Relaxed structures from a DFT study of interstitial H near the interface of HfO2/SiO2 on Si0.75Ge0.25(001) strained to Si

They can include metastable forms and reference structures, such as a clean host or a free molecule. Learned potentials proposed many of the starting structures, and made any amorphous part.

A periodic cell (Ge22H5Hf33O130Si100, charge +1), relaxed in r2SCAN:
290
Lattice="10.8885 0 0 0 10.8885 0 1.0626 -0.3853 38.1647" pbc="T T T"
O 2.844 2.777 0.109
Si 4.056 3.869 0.21
O 8.29 8.187 0.183
Si 9.518 9.268 0.167
Si 1.587 1.765 0.322
Si 2.012 7.06 0.267
Si 4.056 9.42 0.251
Si 7.215 6.979 0.376
Si 7.509 1.823 0.452
Si 9.15 3.591 0.466
Ge 2.807 0.062 1.535
Si 0.26 8.128 1.487
Si 8.617 0.114 1.569
Si 5.694 2.79 1.6
Si 3.083 5.519 1.628
Ge 5.538 8.146 1.583
Ge 8.307 5.397 1.726
Ge 0.066 2.777 1.763
Ge 7.258 9.405 2.712
Si 4.271 1.409 2.905
Si 9.849 6.759 2.943
Ge 1.569 4.226 2.99
Si 1.508 9.53 2.966
Si 6.912 4.112 3.132
Si 4.323 6.816 3.127
Si 9.776 1.326 3.194
H 6.552 10.259 3.95
Si 8.334 2.742 4.431
Ge 2.926 2.756 4.366
Si 0.217 5.502 4.442
Ge 8.471 8.105 4.365
Si 2.89 8.214 4.372
Si 0.26 -0.029 4.472
Si 5.645 5.485 4.518
Si 5.418 0.242 4.587
Si 1.576 1.389 5.814
Si 6.976 1.46 5.834
Si 4.243 4.135 5.797
Si 9.725 4.117 5.791
Si 7.025 6.846 5.828
Si 1.547 6.876 5.769
Si 4.217 9.541 5.835
Si 9.732 9.554 5.777
Ge 8.338 0.02 7.157
Si 2.924 0.073 7.212
Ge 5.583 2.786 7.205
Si 11.084 2.753 7.171
Ge 2.887 5.508 7.175
Si 8.399 5.499 7.183
Si 5.653 8.214 7.187
Ge 11.048 8.175 7.183
Si 9.724 1.392 8.542
Si 4.276 1.395 8.616
Si 1.53 4.125 8.562
Ge 6.996 4.168 8.582
Si 4.303 6.839 8.562
Si 9.71 6.823 8.615
Ge 1.538 9.584 8.577
Si 6.995 9.557 8.586
Si 11.013 0.026 9.939
Si 2.93 2.818 9.924
Si 5.676 0.05 9.955
Ge 8.348 2.721 9.969
Si 5.617 5.502 9.977
Si 11.082 5.467 9.963
Ge 2.95 8.195 9.974
Si 8.348 8.204 9.963
Si 1.535 1.42 11.154
Si 9.69 4.136 11.304
Si 1.547 6.824 11.342
Si 6.972 6.859 11.317
Si 4.358 9.583 11.308
Si 6.987 1.365 11.416
Si 4.294 4.135 11.379
Si 9.676 9.564 11.377
Ge 2.943 0.128 12.525
Ge 11.041 2.681 12.568
Ge 8.319 5.494 12.714
Si 2.96 5.554 12.722
Si 11.082 8.198 12.697
Si 8.318 -0.004 12.821
Si 5.646 2.751 12.782
Ge 5.668 8.218 12.774
Ge 1.549 4.092 13.905
Si 1.632 9.613 13.889
Si 4.272 1.347 14.094
Si 9.754 1.336 14.083
Si 9.731 6.867 14.096
Si 6.97 4.119 14.181
Si 4.221 6.929 14.203
Ge 7.018 9.546 14.379
Si 2.626 2.519 15.249
Si 0.53 0.188 15.317
Si 8.697 2.982 15.341
Si 10.906 5.231 15.256
Si 3.24 8.783 15.371
Si 5.034 10.437 15.426
Si 5.821 5.772 15.467
Si 8.24 7.849 15.646
O 1.553 1.39 15.749
O 9.803 4.118 15.808
O 7.047 6.767 15.889
H 0.792 5.844 16.354
O 3.057 3.321 16.587
O 8.16 2.199 16.667
O 11.17 10.25 16.714
H 5.269 -0.012 16.831
O 2.449 8.649 16.828
O 5.095 5.425 16.88
O 8.887 8.084 17.134
Si 1.255 9.367 17.694
O 6.459 3.56 18.036
Si 2.582 3.389 18.136
Si 7.842 2.723 18.17
O 1.054 3.978 18.23
O 10.02 5.911 18.157
Si 5.301 4.661 18.286
Si 9.772 7.497 18.376
O 11.202 8.254 18.39
O 2.678 1.905 18.742
O 9.213 3.471 18.652
O 3.814 4.23 18.803
Si 10.49 4.492 18.814
O 1.953 10.272 18.834
O 7.427 1.507 19.123
O 5.945 5.583 19.449
Si 2.06 0.762 19.686
O 8.984 7.732 19.798
O 0.558 1.282 20.044
O 6.66 10.068 20.132
Si 7.522 0.544 20.407
O 10.72 4.739 20.381
O 9.12 0.259 20.578
O 2.924 0.566 21.03
Si 6.384 5.188 20.963
Si 10.379 1.031 21.207
O 7.827 4.527 21.225
Si 9.186 7.989 21.392
Hf 5.993 8.798 21.466
O 5.28 4.152 21.584
O 6.381 6.659 21.668
O 10.362 8.95 21.734
O 7.071 1.206 21.801
O 3.246 5.749 21.813
Hf 9.708 4.459 21.989
O 4.144 8.222 22.038
O 10.02 2.414 22.052
O 9.315 6.577 22.242
O 7.849 8.573 22.218
O 2.848 3.132 22.315
Si 3.884 4.357 22.341
O 1.544 7.69 22.298
O 11.032 0.274 22.486
Si 3.007 7.176 22.52
O 5.382 10.274 22.727
Hf 3.145 1.025 22.942
O 11.287 4.808 23.297
Hf 0.688 9.226 23.274
O 2.578 9.947 23.44
Hf 7.573 6.631 23.493
Hf 6.573 0.841 23.688
O 4.899 1.952 23.737
O 1.584 1.804 23.883
O 3.835 4.591 23.999
O 6.464 4.998 23.971
Hf 10.428 1.53 24.107
O 8.854 4.855 24.103
O 8.402 1.973 24.158
O 3.338 7.196 24.197
O 5.872 7.606 24.198
Hf 1.841 3.819 24.32
Hf 4.431 9.183 24.276
O 11.457 7.818 24.808
Hf 10.425 6.023 24.883
O 8.727 7.444 24.943
O 10.63 10.591 24.882
O 6.215 10.135 25.04
Hf 5.032 5.911 25.134
O 3.711 0.327 25.207
Hf 7.498 3.596 25.163
O 10.993 3.065 25.406
O 1.374 5.469 25.617
O 6.575 1.659 25.7
Hf 4.537 2.189 25.871
O 2.71 3 26.047
O 5.582 4 26.084
Hf 2.15 7.306 26.155
O 3.709 8.761 26.179
O 6.696 6.256 26.474
O 3.753 6.011 26.659
O 8.598 9.755 26.673
O 9.783 5.978 26.759
Hf 6.814 -0.261 26.903
Hf 8.292 7.572 26.934
Hf 10.516 10.408 26.933
O 1.45 0.764 27
O 1.273 9.107 27.016
Hf 3.015 10.463 27.049
O 7.99 3.74 27.058
O 9.919 1.44 27.178
Hf 0.932 2.703 27.297
O 4.684 0.878 27.504
O 6.491 8.798 27.704
Hf 6.502 4.9 28.04
O 1.933 6.886 28.218
O 9.967 7.927 28.171
O 7.261 1.113 28.342
O 10.384 3.895 28.352
Hf 8.87 2.478 28.521
O 2.234 3.775 28.467
O 4.896 3.649 28.606
Hf 3.37 5.458 28.636
O 8.018 6.152 28.701
Hf 9.95 5.838 28.892
O 5.216 6.372 28.997
O 2.765 9.699 29.01
O 10.614 10.318 29.022
Hf 0.829 8.497 29.117
Hf 5.591 1.86 29.346
O 0.92 1.849 29.503
Hf 5.764 8.31 29.532
O 7.29 3.448 29.552
O 5.4 10.459 29.805
O 3.725 1.484 30.052
Hf 2.356 2.95 30.341
O 11.061 6.922 30.265
O 9.268 1.859 30.423
O 2.898 5.099 30.528
O 7.382 8.19 30.513
Hf 10.894 0.473 30.728
Hf 3.596 10.338 30.661
O 9.532 4.643 30.887
O 4.398 8.446 31.038
O 0.925 9.344 31.03
O 5.851 2.476 31.39
Hf 7.925 3.218 31.533
O 1.944 0.835 31.758
O 1.055 3.667 31.799
Si 10.575 4.481 32.098
Si 7.708 8.39 32.081
O 3.502 3.363 32.215
O 7.075 4.906 32.22
Hf 11.16 7.843 32.264
O 9.88 0.073 32.428
O 2.387 7.192 32.408
O 9.168 7.831 32.36
O 7.455 9.937 32.46
Hf 2.509 5.164 32.592
Si 4.829 2.582 32.658
O 7.806 1.693 32.794
O 11.229 5.791 32.771
O 6.497 7.573 32.898
O 3.217 9.819 32.854
Si 8.406 0.228 33.064
Si 2.749 0.456 33.14
O 4.257 1.108 33.059
O 4.722 5.923 33.082
Hf 4.053 7.932 33.092
O 9.76 3.56 33.203
Si 6.37 5.92 33.222
O 5.434 3.31 33.995
O 11.216 8.694 34.068
O 1.927 0.759 34.466
O 2.441 5.157 34.566
O 7.183 5.823 34.643
O 8.262 0.04 34.694
Si 9.977 3.412 34.854
O 3.421 7.581 34.966
O 11.502 2.866 35.214
O 8.79 2.488 35.42
O 9.64 4.891 35.405
O 9.268 7.45 35.391
O 3.484 2.527 35.498
Si 5.109 2.783 35.512
Si 10.775 8.103 35.485
Si 1.952 1.947 35.572
Si 8.495 6.04 35.578
Si 2.447 6.414 35.572
Si 7.799 1.222 35.686
O 6.188 1.552 35.66
O 11.827 6.942 35.881
O 10.829 9.178 36.744
O 5.447 3.775 36.776
O 1.849 1.268 37.049
O 2.86 5.846 37.054
O 7.893 5.974 37.095
O 8.108 0.757 37.203
H 5.79 9.609 37.223
H 10.729 3.66 37.328
O 4.014 7.927 37.955

A periodic cell (Ge22H5Hf33O130Si100, charge +1), relaxed in r2SCAN:
290
Lattice="10.8885 0 0 0 10.8885 0 1.0626 -0.3853 38.1647" pbc="T T T"
O 2.807 2.797 0.085
O 8.29 8.143 0.115
Si 3.973 3.934 0.199
Si 9.476 9.244 0.152
Si 1.585 1.748 0.308
Si 1.975 7.09 0.274
Si 4.071 9.402 0.269
Si 7.38 2.101 0.37
Si 7.193 6.976 0.38
Si 9.202 3.629 0.506
H 7.44 0.857 1.383
Ge 2.828 0.068 1.527
Si 0.233 8.161 1.501
Si 5.582 2.887 1.621
Si 3.021 5.548 1.638
Ge 5.578 8.169 1.616
Ge 8.302 5.421 1.744
Ge 0.083 2.734 1.784
Si 8.623 10.782 1.789
Si 4.296 1.371 2.93
Ge 1.56 4.213 3.01
Si 9.821 6.796 2.973
Si 1.523 9.539 2.967
Ge 7.002 9.531 3.037
Si 6.916 4.115 3.141
Si 4.323 6.811 3.112
Si 9.779 1.323 3.224
Si 5.615 0.043 4.381
Ge 2.941 2.733 4.363
Si 8.323 2.723 4.448
Si 0.205 5.505 4.446
Ge 8.422 8.119 4.403
Si 2.905 8.207 4.372
Si 5.64 5.482 4.523
Si 0.268 10.837 4.489
Si 1.59 1.373 5.816
Si 6.967 1.367 5.772
Si 4.256 4.108 5.794
Si 9.728 4.103 5.791
Si 1.564 6.859 5.764
Si 9.743 9.523 5.798
Si 4.276 9.553 5.775
Si 7.027 6.816 5.857
Si 2.961 0.044 7.179
Ge 8.352 0.006 7.153
Si 0.204 2.736 7.167
Ge 5.603 2.72 7.159
Ge 2.901 5.486 7.17
Si 8.401 5.464 7.195
Ge 11.07 8.147 7.189
Si 5.647 8.201 7.178
Si 9.734 1.373 8.539
Si 4.286 1.372 8.6
Si 1.538 4.108 8.557
Ge 6.993 4.112 8.562
Si 4.311 6.821 8.557
Si 9.718 6.799 8.613
Si 7.002 9.537 8.574
Ge 1.568 9.567 8.558
Si 5.684 0.029 9.945
Si 11.032 0.002 9.923
Si 2.94 2.795 9.911
Ge 8.354 2.695 9.967
Si 11.089 5.446 9.961
Si 5.626 5.469 9.957
Ge 2.958 8.174 9.97
Si 8.353 8.183 9.955
Si 1.546 1.397 11.144
Si 9.696 4.112 11.299
Si 1.554 6.804 11.338
Si 6.979 6.829 11.301
Si 4.368 9.562 11.301
Si 6.994 1.339 11.411
Si 4.301 4.113 11.369
Si 9.688 9.543 11.364
Ge 2.952 0.106 12.519
Ge 11.048 2.656 12.558
Si 2.968 5.531 12.714
Ge 8.326 5.472 12.707
Si 11.088 8.177 12.691
Si 8.327 -0.029 12.812
Si 5.652 2.729 12.774
Ge 5.675 8.189 12.761
Ge 1.554 4.069 13.896
Si 1.638 9.593 13.883
Si 4.279 1.327 14.089
Si 9.759 1.314 14.076
Si 9.736 6.846 14.09
Si 6.974 4.098 14.173
Si 4.227 6.908 14.195
Ge 7.025 9.52 14.364
Si 2.631 2.499 15.243
Si 10.911 5.209 15.246
Si 0.535 0.169 15.31
Si 8.701 2.962 15.333
Si 3.246 8.764 15.365
Si 5.043 10.413 15.416
Si 5.826 5.753 15.46
Si 8.243 7.828 15.639
O 1.559 1.369 15.745
O 9.808 4.096 15.802
O 7.053 6.744 15.887
H 0.796 5.819 16.347
O 3.056 3.304 16.582
O 8.163 2.183 16.663
O 11.174 10.232 16.708
H 5.285 -0.043 16.822
O 2.456 8.635 16.826
O 5.096 5.407 16.873
O 8.889 8.069 17.129
Si 1.259 9.35 17.688
O 6.461 3.546 18.034
Si 2.581 3.373 18.13
Si 7.843 2.709 18.164
O 1.055 3.964 18.231
O 10.02 5.896 18.154
Si 5.301 4.646 18.279
Si 9.774 7.484 18.37
O 11.205 8.237 18.385
O 2.675 1.891 18.739
O 9.212 3.457 18.652
O 3.814 4.213 18.798
Si 10.489 4.478 18.81
O 1.95 10.256 18.834
O 7.427 1.494 19.118
O 5.94 5.569 19.445
Si 2.054 0.748 19.682
O 8.987 7.721 19.794
O 11.44 1.27 20.04
O 6.652 10.061 20.131
Si 7.517 0.536 20.405
O 10.716 4.728 20.379
O 9.113 0.249 20.584
O 2.915 0.558 21.029
Si 6.374 5.178 20.96
Si 10.375 1.023 21.205
O 7.818 4.521 21.23
Si 9.181 7.98 21.388
Hf 5.984 8.79 21.463
O 5.271 4.144 21.585
O 6.368 6.65 21.666
O 10.352 8.945 21.738
O 7.062 1.201 21.797
O 3.238 5.743 21.815
Hf 9.701 4.452 21.985
O 4.135 8.217 22.043
O 10.014 2.406 22.05
O 9.309 6.57 22.241
O 7.84 8.561 22.212
O 2.837 3.128 22.316
Si 3.875 4.35 22.342
O 1.535 7.684 22.301
O 11.03 0.27 22.485
Si 2.998 7.17 22.523
O 5.378 10.265 22.726
Hf 3.132 1.021 22.939
O 11.277 4.804 23.298
Hf 0.679 9.222 23.274
O 2.57 9.943 23.442
Hf 7.563 6.623 23.488
Hf 6.563 0.837 23.684
O 4.887 1.945 23.733
O 1.575 1.802 23.886
O 3.826 4.583 24.001
O 6.453 4.992 23.974
Hf 10.419 1.528 24.103
O 8.844 4.85 24.104
O 8.392 1.971 24.158
O 3.328 7.19 24.199
O 5.863 7.599 24.198
Hf 1.83 3.816 24.321
Hf 4.423 9.177 24.273
O 11.446 7.816 24.81
Hf 10.414 6.02 24.881
O 8.713 7.44 24.94
O 10.619 10.591 24.882
O 6.203 10.133 25.041
Hf 5.021 5.908 25.136
O 3.699 0.326 25.209
Hf 7.489 3.593 25.165
O 10.981 3.061 25.407
O 1.361 5.466 25.619
O 6.564 1.657 25.697
Hf 4.525 2.188 25.866
O 2.699 2.999 26.05
O 5.572 3.998 26.089
Hf 2.139 7.304 26.156
O 3.698 8.759 26.178
O 6.682 6.258 26.478
O 3.742 6.009 26.662
O 8.587 9.755 26.671
O 9.769 5.978 26.758
Hf 6.805 -0.259 26.902
Hf 8.279 7.572 26.93
Hf 10.505 10.408 26.932
O 1.437 0.763 27.003
O 1.262 9.107 27.016
Hf 3.004 10.463 27.046
O 7.978 3.74 27.062
O 9.907 1.44 27.182
Hf 0.92 2.703 27.297
O 4.671 0.882 27.505
O 6.479 8.801 27.706
Hf 6.489 4.901 28.042
O 1.92 6.886 28.22
O 9.956 7.928 28.168
O 7.248 1.115 28.342
O 10.372 3.896 28.353
Hf 8.858 2.479 28.522
O 2.221 3.776 28.471
O 4.883 3.656 28.614
Hf 3.359 5.459 28.639
O 8.005 6.154 28.702
Hf 9.937 5.84 28.889
O 5.204 6.375 29.001
O 2.754 9.699 29.01
O 10.601 10.319 29.023
Hf 0.817 8.498 29.116
Hf 5.577 1.862 29.345
O 0.905 1.851 29.506
Hf 5.751 8.314 29.534
O 7.276 3.447 29.556
O 5.385 10.462 29.807
O 3.712 1.487 30.055
Hf 2.342 2.952 30.343
O 11.046 6.926 30.266
O 9.252 1.859 30.428
O 2.883 5.101 30.533
O 7.368 8.203 30.518
Hf 10.88 0.474 30.727
Hf 3.581 10.34 30.661
O 9.516 4.644 30.885
O 4.386 8.45 31.042
O 0.911 9.347 31.031
O 5.84 2.471 31.393
Hf 7.91 3.218 31.535
O 1.93 0.838 31.757
O 1.041 3.67 31.803
Si 10.562 4.487 32.094
Si 7.694 8.391 32.087
O 3.489 3.365 32.221
O 7.056 4.904 32.221
Hf 11.145 7.848 32.264
O 9.868 0.075 32.433
O 2.372 7.195 32.411
O 9.152 7.827 32.361
O 7.443 9.935 32.483
Hf 2.496 5.167 32.598
Si 4.815 2.579 32.659
O 7.795 1.695 32.807
O 11.215 5.796 32.769
O 6.482 7.571 32.9
O 3.199 9.82 32.856
Si 8.398 0.23 33.072
Si 2.731 0.456 33.139
O 4.242 1.107 33.061
O 4.705 5.923 33.092
Hf 4.038 7.936 33.094
O 9.745 3.571 33.203
Si 6.355 5.92 33.226
O 5.425 3.303 33.996
O 11.184 8.71 34.067
O 1.905 0.762 34.461
O 2.412 5.173 34.574
O 7.17 5.82 34.645
O 8.26 0.052 34.71
Si 9.97 3.433 34.85
O 3.399 7.593 34.968
O 11.487 2.874 35.215
O 8.773 2.518 35.416
O 9.636 4.908 35.41
O 9.238 7.462 35.394
O 3.468 2.526 35.492
Si 5.09 2.795 35.516
Si 10.741 8.125 35.485
Si 1.935 1.948 35.569
Si 8.475 6.045 35.588
Si 2.419 6.434 35.577
Si 7.794 1.246 35.679
O 6.185 1.573 35.689
O 11.802 6.972 35.885
O 10.792 9.212 36.743
O 5.408 3.806 36.768
O 1.828 1.264 37.043
O 2.821 5.868 37.063
O 7.866 5.954 37.101
O 8.145 0.82 37.217
H 5.802 9.586 37.235
H 10.737 3.619 37.328
O 4.013 7.926 37.963

A periodic cell (Ge22H5Hf33O130Si100, net moment 1 μB), relaxed in r2SCAN:
290
Lattice="10.8885 0 0 0 10.8885 0 1.0626 -0.3853 38.1647" pbc="T T T"
O 2.837 2.754 0.062
O 8.28 8.146 0.104
Si 4.024 3.865 0.221
Si 9.466 9.255 0.203
Si 1.599 1.73 0.328
Si 1.964 7.031 0.312
Si 4.053 9.385 0.266
Si 9.618 4.084 0.365
Si 7.178 6.995 0.404
Si 6.741 1.018 0.569
H 5.665 10.871 0.659
Ge 2.823 0.055 1.545
Si 0.218 8.123 1.509
Si 5.627 2.775 1.614
Si 3.048 5.489 1.65
Ge 5.567 8.178 1.635
Si 8.484 -0.014 1.66
Ge 0.083 2.77 1.744
Ge 8.308 5.437 1.737
Si 4.25 1.388 2.97
Ge 1.57 4.187 3.03
Si 9.79 6.817 3.006
Si 1.503 9.521 2.959
Ge 7.022 9.543 3.028
Si 9.712 1.334 3.116
Si 6.945 4.063 3.081
Si 4.319 6.797 3.105
Si 0.218 -0.022 4.419
Si 5.6 0.032 4.367
Ge 2.917 2.724 4.415
Si 8.329 2.713 4.428
Si 0.192 5.496 4.434
Ge 8.393 8.139 4.427
Si 2.894 8.196 4.367
Si 5.659 5.449 4.471
Si 1.545 1.351 5.81
Si 6.959 1.361 5.751
Si 4.27 4.11 5.787
Si 9.72 4.091 5.783
Si 1.554 6.85 5.756
Si 7.016 6.792 5.842
Si 4.268 9.543 5.766
Si 9.739 9.546 5.782
Ge 8.343 0.011 7.145
Si 2.941 0.03 7.164
Ge 5.606 2.714 7.151
Si 11.075 2.726 7.168
Ge 2.904 5.484 7.158
Si 8.394 5.454 7.187
Si 5.636 8.182 7.165
Ge 11.063 8.156 7.168
Si 9.718 1.371 8.542
Si 1.536 4.102 8.542
Si 4.273 1.366 8.579
Ge 6.99 4.105 8.559
Si 4.301 6.818 8.555
Si 9.711 6.801 8.594
Si 6.994 9.527 8.557
Ge 1.56 9.559 8.555
Si 5.673 0.022 9.928
Si 11.023 -0.003 9.916
Si 2.935 2.789 9.901
Si 11.085 5.447 9.944
Si 8.347 8.18 9.944
Ge 8.345 2.692 9.971
Si 5.62 5.463 9.95
Ge 2.95 8.169 9.969
Si 1.54 1.393 11.137
Si 9.694 4.114 11.29
Si 1.547 6.799 11.333
Si 6.973 6.825 11.292
Si 4.362 9.559 11.294
Si 6.982 1.332 11.403
Si 4.295 4.107 11.361
Si 9.681 9.538 11.357
Ge 2.945 0.104 12.514
Ge 11.046 2.657 12.552
Si 2.963 5.527 12.709
Ge 8.322 5.472 12.699
Si 11.082 8.175 12.687
Si 8.321 -0.032 12.805
Si 5.645 2.724 12.768
Ge 5.67 8.187 12.755
Ge 1.551 4.066 13.895
Si 1.632 9.591 13.88
Si 4.273 1.324 14.085
Si 9.755 1.314 14.07
Si 9.731 6.844 14.086
Si 6.971 4.096 14.165
Si 4.223 6.905 14.191
Ge 7.021 9.517 14.36
Si 2.627 2.495 15.24
Si 10.906 5.206 15.241
Si 0.531 0.17 15.306
Si 8.698 2.962 15.327
Si 3.243 8.762 15.36
Si 5.039 10.409 15.409
Si 5.826 5.75 15.454
Si 8.239 7.826 15.634
O 1.554 1.369 15.752
O 9.803 4.095 15.807
O 7.051 6.741 15.895
H 0.785 5.816 16.346
O 3.059 3.296 16.585
O 8.162 2.187 16.665
O 11.171 10.237 16.711
H 5.276 -0.047 16.817
O 2.457 8.64 16.829
O 5.101 5.401 16.874
O 8.886 8.067 17.131
Si 1.259 9.355 17.685
Si 2.586 3.372 18.13
O 6.465 3.545 18.053
Si 7.849 2.709 18.165
O 1.06 3.965 18.237
O 10.021 5.899 18.166
Si 5.304 4.647 18.281
Si 9.774 7.488 18.368
O 11.206 8.241 18.387
O 9.218 3.456 18.658
O 2.677 1.893 18.75
O 3.818 4.213 18.801
Si 10.494 4.479 18.812
O 1.947 10.258 18.84
O 7.44 1.492 19.122
O 5.94 5.574 19.449
Si 2.055 0.748 19.687
O 8.992 7.73 19.797
O 11.443 1.272 20.05
O 6.657 10.065 20.142
Si 7.521 0.541 20.413
O 10.722 4.726 20.384
O 9.117 0.251 20.602
O 2.916 0.559 21.037
Si 6.381 5.184 20.962
Si 10.379 1.027 21.217
O 7.825 4.526 21.232
Si 9.189 7.986 21.39
Hf 5.992 8.794 21.473
O 5.278 4.151 21.592
O 6.379 6.656 21.668
O 10.361 8.948 21.744
O 7.063 1.209 21.803
O 3.244 5.749 21.82
Hf 9.709 4.457 21.99
O 4.14 8.223 22.037
O 10.022 2.411 22.061
O 9.316 6.575 22.242
O 7.85 8.567 22.219
O 2.847 3.132 22.322
Si 3.882 4.357 22.348
O 1.542 7.688 22.309
O 11.035 0.274 22.497
Si 3.006 7.177 22.527
O 5.383 10.272 22.734
Hf 3.142 1.025 22.946
O 11.286 4.807 23.304
Hf 0.686 9.227 23.283
O 2.577 9.946 23.449
Hf 7.575 6.631 23.494
Hf 6.571 0.843 23.692
O 4.896 1.952 23.741
O 1.584 1.805 23.891
O 3.833 4.592 24.006
O 6.463 5.002 23.974
Hf 10.428 1.532 24.119
O 8.853 4.857 24.109
O 8.401 1.973 24.163
O 3.34 7.199 24.202
O 5.872 7.61 24.197
Hf 1.839 3.82 24.33
Hf 4.431 9.187 24.284
O 11.455 7.821 24.818
Hf 10.424 6.025 24.891
O 8.724 7.445 24.947
O 10.629 10.593 24.891
O 6.214 10.14 25.048
Hf 5.032 5.916 25.139
O 3.71 0.328 25.213
Hf 7.495 3.599 25.167
O 10.993 3.066 25.416
O 1.374 5.472 25.623
O 6.574 1.664 25.702
Hf 4.535 2.191 25.878
O 2.71 3.003 26.056
O 5.58 4.004 26.085
Hf 2.149 7.309 26.166
O 3.709 8.764 26.186
O 6.693 6.266 26.478
O 3.753 6.016 26.663
O 8.597 9.76 26.68
O 9.787 5.988 26.766
Hf 6.813 -0.253 26.913
Hf 8.293 7.578 26.942
Hf 10.516 10.41 26.945
O 1.45 0.766 27.004
O 1.275 9.111 27.024
O 7.99 3.75 27.058
Hf 3.014 10.465 27.06
O 9.918 1.443 27.186
Hf 0.934 2.707 27.315
O 4.684 0.881 27.508
O 6.487 8.809 27.714
Hf 6.503 4.908 28.045
O 1.937 6.894 28.226
O 9.967 7.937 28.178
O 7.259 1.125 28.346
O 10.383 3.906 28.358
Hf 8.869 2.486 28.527
O 2.235 3.784 28.475
O 4.899 3.66 28.608
Hf 3.373 5.463 28.647
O 8.019 6.16 28.702
Hf 9.952 5.847 28.908
O 5.217 6.382 29.001
O 2.769 9.709 29.021
O 10.615 10.325 29.028
Hf 0.83 8.503 29.134
Hf 5.59 1.871 29.36
O 0.921 1.862 29.497
Hf 5.754 8.321 29.544
O 7.293 3.464 29.554
O 5.402 10.48 29.816
O 3.721 1.501 30.05
O 11.064 6.931 30.272
O 9.276 1.876 30.42
Hf 2.35 2.964 30.358
O 2.899 5.107 30.535
O 7.37 8.178 30.518
Hf 10.895 0.485 30.733
Hf 3.597 10.356 30.676
O 9.535 4.659 30.904
O 4.398 8.467 31.049
O 0.922 9.356 31.04
O 5.842 2.5 31.391
Hf 7.922 3.247 31.539
O 1.94 0.854 31.75
O 1.051 3.684 31.813
Si 10.573 4.5 32.124
Si 7.704 8.398 32.083
O 3.498 3.377 32.226
O 7.063 4.927 32.219
Hf 11.16 7.867 32.299
O 9.875 0.082 32.419
O 2.39 7.21 32.417
O 9.168 7.846 32.353
O 7.452 9.952 32.429
Hf 2.511 5.182 32.613
Si 4.825 2.594 32.669
O 7.806 1.705 32.762
O 11.232 5.814 32.781
O 6.499 7.589 32.914
O 3.197 9.834 32.859
O 4.251 1.111 33.037
Si 8.397 0.241 33.05
Si 2.735 0.474 33.142
O 4.72 5.942 33.094
Hf 4.049 7.95 33.119
O 9.762 3.594 33.235
Si 6.37 5.935 33.241
O 5.434 3.304 34.007
O 11.191 8.709 34.094
O 1.897 0.792 34.449
O 2.437 5.18 34.575
O 7.187 5.821 34.649
O 8.237 0.054 34.668
Si 9.964 3.425 34.896
O 3.415 7.597 34.976
O 11.48 2.874 35.276
O 8.755 2.499 35.384
O 9.257 7.446 35.397
O 3.471 2.531 35.482
Si 5.098 2.787 35.534
O 9.626 4.892 35.472
Si 10.755 8.119 35.524
Si 1.939 1.947 35.597
Si 8.475 6.045 35.626
Si 2.442 6.43 35.599
Si 7.793 1.226 35.688
O 6.178 1.553 35.684
O 11.822 6.958 35.882
O 5.428 3.788 36.782
O 10.815 9.191 36.776
O 1.864 1.224 37.044
O 2.861 5.852 37.062
O 7.834 5.983 37.117
H 5.679 9.476 37.142
O 8.184 0.743 37.16
H 11.553 4.527 37.651
O 3.968 7.901 38.039
